Relaxed structures from a DFT study of an adlayer of CHC on Al-terminated γ-TiAl(110)

They can include metastable forms and reference structures, such as a clean host or a free molecule. Learned potentials proposed many of the starting structures, and made any amorphous part.

A slab (Al48C24H12Ti36), relaxed in rev-vdW-DF2 with the first 48 atoms held:
120
Lattice="12.1905 0 0 -4.0635 11.2331 0 0 0 27.5" pbc="T T F"
Al 0 1.404 6
Al 4.064 1.404 6
Al 8.127 1.404 6
Al 0 4.212 6
Al 4.064 4.212 6
Al 8.127 4.212 6
Al 0 7.021 6
Al 4.064 7.021 6
Al 8.127 7.021 6
Al 0 9.829 6
Al 4.064 9.829 6
Al 8.127 9.829 6
Ti 2.032 0 7.404
Ti 6.095 0 7.404
Ti 10.159 0 7.404
Ti 2.032 2.808 7.404
Ti 6.095 2.808 7.404
Ti 10.159 2.808 7.404
Ti -2.032 5.617 7.404
Ti 2.032 5.617 7.404
Ti 6.095 5.617 7.404
Ti -2.032 8.425 7.404
Ti 2.032 8.425 7.404
Ti 6.095 8.425 7.404
Al 0 1.404 8.808
Al 4.064 1.404 8.808
Al 8.127 1.404 8.808
Al 0 4.212 8.808
Al 4.064 4.212 8.808
Al 8.127 4.212 8.808
Al 0 7.021 8.808
Al 4.064 7.021 8.808
Al 8.127 7.021 8.808
Al 0 9.829 8.808
Al 4.064 9.829 8.808
Al 8.127 9.829 8.808
Ti 2.032 0 10.212
Ti 6.095 0 10.212
Ti 10.159 0 10.212
Ti 2.032 2.808 10.212
Ti 6.095 2.808 10.212
Ti 10.159 2.808 10.212
Ti -2.032 5.617 10.212
Ti 2.032 5.617 10.212
Ti 6.095 5.617 10.212
Ti -2.032 8.425 10.212
Ti 2.032 8.425 10.212
Ti 6.095 8.425 10.212
Al -0.021 1.387 11.648
Al 4.053 1.351 11.593
Al 8.165 1.487 11.606
Al 0.043 4.22 11.596
Al 4.007 4.215 11.632
Al 8.125 4.236 11.616
Al 4.004 7.054 11.622
Al -0.026 9.864 11.634
Al 8.151 6.997 11.661
Al 0.059 7.059 11.702
Al 4.081 9.791 11.678
Al 8.151 9.786 11.664
Ti 6.29 0.148 12.927
Ti 10.201 2.881 12.911
Ti -1.946 5.622 12.927
Ti 1.968 0.008 13.02
Ti 2.045 2.712 13.03
Ti 6.125 8.273 12.985
Ti 5.982 2.833 13.127
Ti 5.948 5.601 13.067
Ti 2.048 5.639 13.27
Ti 6.081 11.148 13.29
Ti -1.871 8.435 13.436
Ti 1.844 8.85 13.43
Al 3.974 1.285 14.312
Al 8.329 4 14.345
Al -0.206 4.354 14.386
Al 8.012 6.904 14.448
C 10.105 1.5 14.476
Al 4.196 6.868 14.474
Al -0.003 1.517 14.583
C 6.338 4.107 14.568
C 1.817 4.192 14.559
C 2.143 7.177 14.63
C 6.226 9.613 14.555
Al 4.051 4.103 14.74
C -2.09 6.877 14.696
C -2.002 9.997 14.739
C 1.627 10.483 14.674
Al 8.027 1.179 14.76
Al 4.143 9.728 14.755
Al 0.081 7.027 14.866
C 5.898 0.662 14.952
Al 8.206 10.03 15.01
C 9.412 2.553 15.188
C 1.159 3.124 15.22
C 6.988 5.23 15.192
C 6.93 8.493 15.177
C -1.328 11.212 15.224
C -1.452 5.722 15.262
Al -0.086 9.653 15.338
C 2.944 8.118 15.367
H 5.826 1.077 15.97
H 2.294 0.501 16.088
H -1.881 5.222 16.148
H 6.502 8.073 16.109
H 1.461 2.82 16.235
H 9.825 2.903 16.151
H 6.694 5.507 16.219
C -0.055 0.526 16.351
H 2.692 8.416 16.393
C 4.118 10.819 16.419
C 4.068 4.046 16.69
C 0.054 8.353 16.796
C 7.953 10.86 17.195
C 8.273 0.414 17.324
C 0.22 7.269 17.361
C 4.079 3.983 17.913
H 0.392 6.381 17.941
H 7.823 10.171 18.009
H 8.357 1.121 18.128
H 4.091 3.929 18.983

A slab (Al48C24H12Ti36), relaxed in rev-vdW-DF2 with the first 48 atoms held:
120
Lattice="12.1905 0 0 -4.0635 11.2331 0 0 0 27.5" pbc="T T F"
Al 0 1.404 6
Al 4.064 1.404 6
Al 8.127 1.404 6
Al 0 4.212 6
Al 4.064 4.212 6
Al 8.127 4.212 6
Al 0 7.021 6
Al 4.064 7.021 6
Al 8.127 7.021 6
Al 0 9.829 6
Al 4.064 9.829 6
Al 8.127 9.829 6
Ti 2.032 0 7.404
Ti 6.095 0 7.404
Ti 10.159 0 7.404
Ti 2.032 2.808 7.404
Ti 6.095 2.808 7.404
Ti 10.159 2.808 7.404
Ti -2.032 5.617 7.404
Ti 2.032 5.617 7.404
Ti 6.095 5.617 7.404
Ti -2.032 8.425 7.404
Ti 2.032 8.425 7.404
Ti 6.095 8.425 7.404
Al 0 1.404 8.808
Al 4.064 1.404 8.808
Al 8.127 1.404 8.808
Al 0 4.212 8.808
Al 4.064 4.212 8.808
Al 8.127 4.212 8.808
Al 0 7.021 8.808
Al 4.064 7.021 8.808
Al 8.127 7.021 8.808
Al 0 9.829 8.808
Al 4.064 9.829 8.808
Al 8.127 9.829 8.808
Ti 2.032 0 10.212
Ti 6.095 0 10.212
Ti 10.159 0 10.212
Ti 2.032 2.808 10.212
Ti 6.095 2.808 10.212
Ti 10.159 2.808 10.212
Ti -2.032 5.617 10.212
Ti 2.032 5.617 10.212
Ti 6.095 5.617 10.212
Ti -2.032 8.425 10.212
Ti 2.032 8.425 10.212
Ti 6.095 8.425 10.212
Al 4.088 1.374 11.636
Al 0.005 4.17 11.578
Al 4.057 4.202 11.613
Al 8.097 4.216 11.633
Al -0.022 6.983 11.569
Al 8.152 7.007 11.635
Al 4.015 7.08 11.574
Al -0.025 1.395 11.663
Al 8.083 1.416 11.687
Al 4.094 9.819 11.669
Al 8.159 9.82 11.666
Al 0.036 9.868 11.698
Ti -1.962 5.55 12.876
Ti 2.066 2.753 13.025
Ti 10.124 2.837 12.95
Ti 5.949 5.72 13.02
Ti 1.863 8.29 13.047
Ti 6.173 8.368 12.963
Ti 1.975 0.049 13.062
Ti 2.018 5.53 13.057
Ti 5.996 2.942 13.231
Ti -1.89 8.434 13.329
Ti 2.284 11.15 13.38
Ti 6.054 11.195 13.389
Al 4.017 7.052 14.215
Al 3.919 1.29 14.425
Al 8.358 4.071 14.376
Al -0.177 4.336 14.363
Al 8.08 6.985 14.381
C 6.378 4.324 14.53
Al 0.045 1.524 14.639
C 10.137 1.544 14.593
C 1.85 4.257 14.564
C -2.031 6.878 14.587
C 2.317 9.605 14.634
C 6.304 9.66 14.629
Al 4.032 4.383 14.737
C -1.848 9.903 14.688
C 6.008 1.327 14.763
Al 0.12 6.98 14.781
Al 0.253 9.643 14.913
Al 4.34 9.877 15.013
Al 8.336 10.02 14.952
Al 8.061 1.22 15.101
C 1.221 3.161 15.228
C 7.057 5.395 15.178
C -1.461 5.707 15.17
C 2.959 8.43 15.183
C 6.996 8.523 15.183
C 9.442 2.632 15.26
C -1.138 11.012 15.276
C 5.278 2.221 15.504
H -1.866 5.271 16.098
H 2.594 8.004 16.13
H 6.614 8.067 16.117
H 2.564 0.201 16.229
H 1.508 2.862 16.248
H 9.885 3.046 16.183
H 6.71 5.707 16.178
C 0.102 0.486 16.368
H 5.516 2.732 16.44
C 0.219 8.045 16.485
C 4.056 4.865 16.633
C 8.222 0.035 16.709
C 0.273 9.018 17.246
C 8.2 10.773 17.168
C 4.283 10.24 17.384
C 4.02 5.249 17.795
H 0.328 9.79 17.993
H 8.156 10.057 17.969
H 4.372 9.416 18.069
H 3.975 5.566 18.818

A slab (Al48C24H12Ti36), relaxed in rev-vdW-DF2 with the first 48 atoms held:
120
Lattice="12.1905 0 0 -4.0635 11.2331 0 0 0 27.5" pbc="T T F"
Al 0 1.404 6
Al 4.064 1.404 6
Al 8.127 1.404 6
Al 0 4.212 6
Al 4.064 4.212 6
Al 8.127 4.212 6
Al 0 7.021 6
Al 4.064 7.021 6
Al 8.127 7.021 6
Al 0 9.829 6
Al 4.064 9.829 6
Al 8.127 9.829 6
Ti 2.032 0 7.404
Ti 6.095 0 7.404
Ti 10.159 0 7.404
Ti 2.032 2.808 7.404
Ti 6.095 2.808 7.404
Ti 10.159 2.808 7.404
Ti -2.032 5.617 7.404
Ti 2.032 5.617 7.404
Ti 6.095 5.617 7.404
Ti -2.032 8.425 7.404
Ti 2.032 8.425 7.404
Ti 6.095 8.425 7.404
Al 0 1.404 8.808
Al 4.064 1.404 8.808
Al 8.127 1.404 8.808
Al 0 4.212 8.808
Al 4.064 4.212 8.808
Al 8.127 4.212 8.808
Al 0 7.021 8.808
Al 4.064 7.021 8.808
Al 8.127 7.021 8.808
Al 0 9.829 8.808
Al 4.064 9.829 8.808
Al 8.127 9.829 8.808
Ti 2.032 0 10.212
Ti 6.095 0 10.212
Ti 10.159 0 10.212
Ti 2.032 2.808 10.212
Ti 6.095 2.808 10.212
Ti 10.159 2.808 10.212
Ti -2.032 5.617 10.212
Ti 2.032 5.617 10.212
Ti 6.095 5.617 10.212
Ti -2.032 8.425 10.212
Ti 2.032 8.425 10.212
Ti 6.095 8.425 10.212
Al -0.046 1.387 11.597
Al 4.045 1.395 11.622
Al 0.034 4.205 11.558
Al 8.146 4.23 11.639
Al 4.001 7.048 11.601
Al 0.053 7.053 11.649
Al -0.014 9.888 11.65
Al 8.124 1.441 11.674
Al 4.02 4.199 11.665
Al 8.151 7.004 11.663
Al 4.087 9.842 11.662
Al 8.132 9.764 11.655
Ti 10.218 2.868 12.933
Ti -1.873 5.589 12.913
Ti 1.862 0.019 13.022
Ti 1.916 2.693 12.979
Ti 5.968 5.659 13.016
Ti 6.055 8.283 12.997
Ti 2.019 8.599 13.038
Ti 6.179 0.089 13.115
Ti 6.09 2.936 13.214
Ti 2.027 5.624 13.251
Ti -1.92 8.411 13.319
Ti 6.161 11.177 13.293
Al 3.829 1.23 14.339
Al 8.498 4.069 14.391
Al -0.15 4.366 14.434
Al 8.063 7.028 14.412
C 10.119 1.486 14.51
C 6.538 4.303 14.478
C 2.204 7.111 14.546
C 6.208 9.653 14.545
Al 0.016 1.454 14.626
C 1.91 4.107 14.557
Al 4.222 6.793 14.639
C -2.045 6.904 14.646
Al 4.083 9.737 14.612
C 5.864 1.294 14.666
Al 4.045 4.075 14.654
C -1.877 9.878 14.666
Al 8.002 1.17 14.828
Al 0.099 7.074 14.787
Al 0.271 9.776 14.795
Al 8.271 9.989 14.915
C 9.433 2.522 15.245
C 1.162 3.088 15.232
C 7.175 5.373 15.171
C 2.87 8.193 15.178
C 6.905 8.547 15.176
C -1.256 11.017 15.242
C -1.442 5.763 15.254
C 5.148 2.287 15.363
H 6.497 8.117 16.11
H 2.47 0.18 16.212
H 1.467 2.713 16.221
H 9.869 2.851 16.207
H -1.876 5.292 16.154
H 6.84 5.6 16.197
H 2.584 8.525 16.185
C 4.215 5.195 16.298
C 3.99 10.76 16.344
C 0.025 0.44 16.376
H 5.409 2.67 16.358
C 0.245 8.58 16.421
C 4.271 6.127 17.108
C 8.046 0.444 17.173
C 0.163 7.595 17.165
C 8.108 10.72 17.165
H 0.112 6.809 17.894
H 4.293 6.894 17.859
H 8.055 9.984 17.946
H 8.045 1.174 17.961

A slab (Al48C32H16Ti36), relaxed in rev-vdW-DF2 with the first 48 atoms held:
132
Lattice="12.1905 0 0 -4.0635 11.2331 0 0 0 27.5" pbc="T T F"
Al 0 1.404 6
Al 4.064 1.404 6
Al 8.127 1.404 6
Al 0 4.212 6
Al 4.064 4.212 6
Al 8.127 4.212 6
Al 0 7.021 6
Al 4.064 7.021 6
Al 8.127 7.021 6
Al 0 9.829 6
Al 4.064 9.829 6
Al 8.127 9.829 6
Ti 2.032 0 7.404
Ti 6.095 0 7.404
Ti 10.159 0 7.404
Ti 2.032 2.808 7.404
Ti 6.095 2.808 7.404
Ti 10.159 2.808 7.404
Ti -2.032 5.617 7.404
Ti 2.032 5.617 7.404
Ti 6.095 5.617 7.404
Ti -2.032 8.425 7.404
Ti 2.032 8.425 7.404
Ti 6.095 8.425 7.404
Al 0 1.404 8.808
Al 4.064 1.404 8.808
Al 8.127 1.404 8.808
Al 0 4.212 8.808
Al 4.064 4.212 8.808
Al 8.127 4.212 8.808
Al 0 7.021 8.808
Al 4.064 7.021 8.808
Al 8.127 7.021 8.808
Al 0 9.829 8.808
Al 4.064 9.829 8.808
Al 8.127 9.829 8.808
Ti 2.032 0 10.212
Ti 6.095 0 10.212
Ti 10.159 0 10.212
Ti 2.032 2.808 10.212
Ti 6.095 2.808 10.212
Ti 10.159 2.808 10.212
Ti -2.032 5.617 10.212
Ti 2.032 5.617 10.212
Ti 6.095 5.617 10.212
Ti -2.032 8.425 10.212
Ti 2.032 8.425 10.212
Ti 6.095 8.425 10.212
Al 0.019 4.249 11.448
Al 0.082 1.216 11.54
Al 3.987 6.948 11.468
Al 3.965 4.2 11.589
Al 8.169 7.02 11.581
Al -0.018 7.053 11.611
Al 8.223 9.708 11.615
Al -0.018 9.832 11.649
Al 4.039 1.465 11.66
Al 8.143 4.191 11.66
Al 4.107 9.9 11.678
Al 8.109 1.432 11.924
Ti 1.926 5.699 12.941
Ti 10.609 2.57 12.95
Ti 1.818 2.89 12.962
Ti 10.285 5.257 13.04
Ti 2.124 8.486 13.013
Ti 5.985 0.155 13.057
Ti 5.984 3.292 13.207
Ti 5.578 7.99 13.233
Ti 6.366 10.774 13.227
Ti -2.054 11.092 13.243
C 3.571 6.928 13.419
Ti -1.808 7.865 13.582
C 7.25 1.775 13.873
Ti 7.534 5.878 13.943
C 10.007 1.359 14.312
C 2.125 1.445 14.425
Al 8.514 3.335 14.447
Al 3.598 4.319 14.364
C 5.49 4.836 14.519
C 3.808 7.79 14.55
Al 0.038 1.41 14.618
C -1.923 9.623 14.585
Al 0.225 9.751 14.581
Al 4.079 9.834 14.561
Al 4.077 1.169 14.733
C 6.019 1.578 14.7
Al -0.118 4.211 14.731
C 9.408 6.02 14.701
C 6.885 7.606 14.812
Al 0.452 7.125 14.888
C 6.607 9.057 14.894
C 1.805 5.563 14.961
C -1.369 6.012 15.005
C 9.46 0.284 15.059
C 2.724 2.595 15.101
C 6.718 4.397 15.149
Al 8.347 10.058 15.127
Al 5.261 6.542 15.52
H 3.241 7.599 15.493
Al 7.74 0.965 15.714
H 5.95 2.109 15.683
C -2.384 8.791 15.677
H 6.085 9.312 15.842
Al 8.525 7.297 15.949
H 9.969 0.009 15.999
H 2.263 2.886 16.062
H -1.149 5.914 16.088
H 6.733 4.121 16.21
C 1.548 6.094 16.174
C 0.083 10.811 16.28
C 0.05 0.539 16.413
C 3.456 10.169 16.477
C -0.067 3.663 16.616
H -1.744 8.725 16.576
C 8.357 2.522 16.715
C 3.961 0.503 17.079
H 1.923 5.869 17.174
C -3.887 10.92 17.303
C 8.912 3.409 17.354
C 4.912 6.481 17.408
C 3.092 10.728 17.519
H 3.765 1.241 17.835
C -0.007 3.383 17.806
H 9.354 4.236 17.88
C 8.533 6.949 17.85
H 8.404 10.265 18.152
H 2.742 11.127 18.453
C 4.625 6.428 18.593
H 0.026 3.101 18.84
C 8.605 6.785 19.058
H 4.389 6.389 19.638
H 8.647 6.63 20.118

A slab (Al48C32H16Ti36), relaxed in rev-vdW-DF2 with the first 48 atoms held:
132
Lattice="12.1905 0 0 -4.0635 11.2331 0 0 0 27.5" pbc="T T F"
Al 0 1.404 6
Al 4.064 1.404 6
Al 8.127 1.404 6
Al 0 4.212 6
Al 4.064 4.212 6
Al 8.127 4.212 6
Al 0 7.021 6
Al 4.064 7.021 6
Al 8.127 7.021 6
Al 0 9.829 6
Al 4.064 9.829 6
Al 8.127 9.829 6
Ti 2.032 0 7.404
Ti 6.095 0 7.404
Ti 10.159 0 7.404
Ti 2.032 2.808 7.404
Ti 6.095 2.808 7.404
Ti 10.159 2.808 7.404
Ti -2.032 5.617 7.404
Ti 2.032 5.617 7.404
Ti 6.095 5.617 7.404
Ti -2.032 8.425 7.404
Ti 2.032 8.425 7.404
Ti 6.095 8.425 7.404
Al 0 1.404 8.808
Al 4.064 1.404 8.808
Al 8.127 1.404 8.808
Al 0 4.212 8.808
Al 4.064 4.212 8.808
Al 8.127 4.212 8.808
Al 0 7.021 8.808
Al 4.064 7.021 8.808
Al 8.127 7.021 8.808
Al 0 9.829 8.808
Al 4.064 9.829 8.808
Al 8.127 9.829 8.808
Ti 2.032 0 10.212
Ti 6.095 0 10.212
Ti 10.159 0 10.212
Ti 2.032 2.808 10.212
Ti 6.095 2.808 10.212
Ti 10.159 2.808 10.212
Ti -2.032 5.617 10.212
Ti 2.032 5.617 10.212
Ti 6.095 5.617 10.212
Ti -2.032 8.425 10.212
Ti 2.032 8.425 10.212
Ti 6.095 8.425 10.212
Al 4.079 4.204 11.52
Al 0.047 1.313 11.634
Al 4.037 1.469 11.6
Al 0.007 4.162 11.566
Al 8.138 4.203 11.62
Al -0.039 7.034 11.615
Al 4.029 6.967 11.551
Al 8.17 7.06 11.558
Al -0.078 9.792 11.634
Al 4.067 9.888 11.628
Al 8.191 9.763 11.712
Al 8.068 1.38 11.802
Ti 5.87 0.083 12.922
Ti 2.111 2.939 12.928
Ti 10.197 5.374 12.949
Ti 1.962 5.704 12.869
Ti 10.301 2.612 12.997
Ti 2.066 8.442 13.007
Ti 6.218 3.122 13.226
Ti 2.039 -0.001 13.303
Ti 5.488 8.274 13.304
Ti -1.868 7.976 13.546
Ti 6.426 10.921 13.517
C 3.54 6.897 13.586
C 7.442 1.072 13.897
Ti 7.435 6.014 13.928
Al 3.809 4.401 14.192
Al 0.045 4.43 14.33
C 5.689 4.818 14.338
Al 3.715 10.033 14.392
C 2.171 1.643 14.539
C 6.201 1.482 14.587
C 10.61 1.604 14.64
C 3.728 7.944 14.597
C -1.892 9.713 14.61
Al 0.225 9.783 14.572
Al 4.195 1.205 14.707
C 9.343 6.072 14.691
Al 8.78 3.928 14.765
Al 0.499 7.038 14.799
C 6.795 7.68 14.832
C -1.415 6.139 14.919
C 6.635 9.129 15.043
C 3.017 2.723 15.084
C 6.796 4.259 15.075
Al 8.407 10.181 15.248
Al 0.334 1.75 15.269
Al 5.148 6.526 15.33
C 10.318 0.488 15.453
Al 8.525 1.187 15.52
H 3.267 7.827 15.602
C -2.345 8.807 15.639
H 6.201 1.494 15.702
Al 8.469 7.419 15.915
H 2.71 3.176 16.045
H -1.117 6.038 15.983
H 6.082 9.377 15.969
H 6.651 4.026 16.141
C 0.206 3.714 16.181
C 3.636 10.558 16.331
C 0.214 10.832 16.275
H 10.622 0.265 16.482
H -1.682 8.637 16.509
C 8.713 2.779 16.653
C 0.859 7.355 16.699
C 0.559 0.468 16.789
C 4.206 0.523 17.091
C 4.62 6.036 17.113
C 9.004 3.759 17.338
C 0.318 3.511 17.39
C 3.548 10.917 17.504
C -3.311 10.767 17.574
C 8.353 7.107 17.823
C 1.17 7.649 17.846
H 4.128 1.273 17.856
H 9.192 4.643 17.927
C 4.223 5.615 18.187
H -3.136 9.987 18.295
H 0.408 3.299 18.438
H 3.458 11.224 18.529
H 1.457 7.909 18.846
C 8.276 6.984 19.036
H 3.866 5.271 19.138
H 8.186 6.866 20.098

A slab (Al48C32H16Ti36), relaxed in rev-vdW-DF2 with the first 48 atoms held:
132
Lattice="12.1905 0 0 -4.0635 11.2331 0 0 0 27.5" pbc="T T F"
Al 0 1.404 6
Al 4.064 1.404 6
Al 8.127 1.404 6
Al 0 4.212 6
Al 4.064 4.212 6
Al 8.127 4.212 6
Al 0 7.021 6
Al 4.064 7.021 6
Al 8.127 7.021 6
Al 0 9.829 6
Al 4.064 9.829 6
Al 8.127 9.829 6
Ti 2.032 0 7.404
Ti 6.095 0 7.404
Ti 10.159 0 7.404
Ti 2.032 2.808 7.404
Ti 6.095 2.808 7.404
Ti 10.159 2.808 7.404
Ti -2.032 5.617 7.404
Ti 2.032 5.617 7.404
Ti 6.095 5.617 7.404
Ti -2.032 8.425 7.404
Ti 2.032 8.425 7.404
Ti 6.095 8.425 7.404
Al 0 1.404 8.808
Al 4.064 1.404 8.808
Al 8.127 1.404 8.808
Al 0 4.212 8.808
Al 4.064 4.212 8.808
Al 8.127 4.212 8.808
Al 0 7.021 8.808
Al 4.064 7.021 8.808
Al 8.127 7.021 8.808
Al 0 9.829 8.808
Al 4.064 9.829 8.808
Al 8.127 9.829 8.808
Ti 2.032 0 10.212
Ti 6.095 0 10.212
Ti 10.159 0 10.212
Ti 2.032 2.808 10.212
Ti 6.095 2.808 10.212
Ti 10.159 2.808 10.212
Ti -2.032 5.617 10.212
Ti 2.032 5.617 10.212
Ti 6.095 5.617 10.212
Ti -2.032 8.425 10.212
Ti 2.032 8.425 10.212
Ti 6.095 8.425 10.212
Al 3.994 4.316 11.491
Al 8.148 6.986 11.526
Al 0.113 1.282 11.6
Al 4.027 1.422 11.575
Al 0.093 4.18 11.585
Al 8.112 4.162 11.622
Al 4.078 7.044 11.586
Al 8.202 9.73 11.62
Al -0.047 9.81 11.62
Al -0.037 7.015 11.721
Al 4.065 9.877 11.66
Al 8.064 1.402 11.919
Ti 6.142 8.323 12.819
Ti 10.474 2.571 12.942
Ti 5.87 0.134 13.031
Ti 5.769 3.179 12.981
Ti 10.256 5.321 13.083
Ti 2.097 5.638 13.098
Ti 2.117 8.498 13.069
Ti 6.323 10.965 13.236
Ti 2.383 2.897 13.286
Ti -2.091 11.034 13.278
Ti -2.313 7.814 13.521
C 3.921 4.299 13.606
C 6.973 1.733 13.686
Ti 7.042 5.855 13.728
C 9.608 1.451 14.258
Al 8.371 3.328 14.298
C 5.14 4.779 14.315
C 2.583 6.983 14.443
Al 4.095 9.822 14.368
Al -0.015 4.104 14.451
Al -0.04 9.522 14.463
C 2.147 1.268 14.561
Al 0.03 1.415 14.552
C 8.859 5.781 14.628
Al 0.189 6.851 14.618
C -2.186 9.532 14.582
C 6.401 7.593 14.742
C 6.075 1.497 14.866
Al 4.603 6.641 14.919
C 6.295 9.079 14.912
C 9.095 0.372 15.087
Al 4.135 0.891 15.061
C -1.999 5.946 15.056
C 3.165 8.11 15.145
H 5.645 2.477 15.221
Al 8.081 10.079 15.182
H 5.327 4.268 15.289
C 2.735 2.21 15.51
Al 2.543 4.281 15.484
C -2.749 8.686 15.617
Al 8.073 7.223 15.81
H 5.711 9.345 15.819
H 9.764 0.153 15.943
H -1.673 5.956 16.105
H 2.702 8.352 16.119
Al 7.518 1.03 16.155
C 8.121 3.109 16.291
C 0.088 10.361 16.267
C -0.092 0.65 16.405
C 0.456 4.11 16.38
H 2.235 2.19 16.498
C 0.284 7.227 16.539
H -2.146 8.528 16.53
C 3.682 5.294 16.729
C 0.138 11.19 17.186
C 4.426 6.099 17.292
C 8.077 11.053 17.325
C 8.114 3.123 17.522
C 0.869 4.111 17.541
C 7.863 6.945 17.718
C 0.324 7.574 17.712
C 7.403 0.021 17.805
H 5.097 6.71 17.874
H 4.289 0.549 18.078
H 8.107 10.417 18.192
H 8.112 3.147 18.595
H 1.205 4.173 18.558
H 0.363 7.889 18.736
C 3.346 10.519 18.78
C 7.721 6.837 18.927
H 3.338 9.869 19.633
H 7.611 6.732 19.988
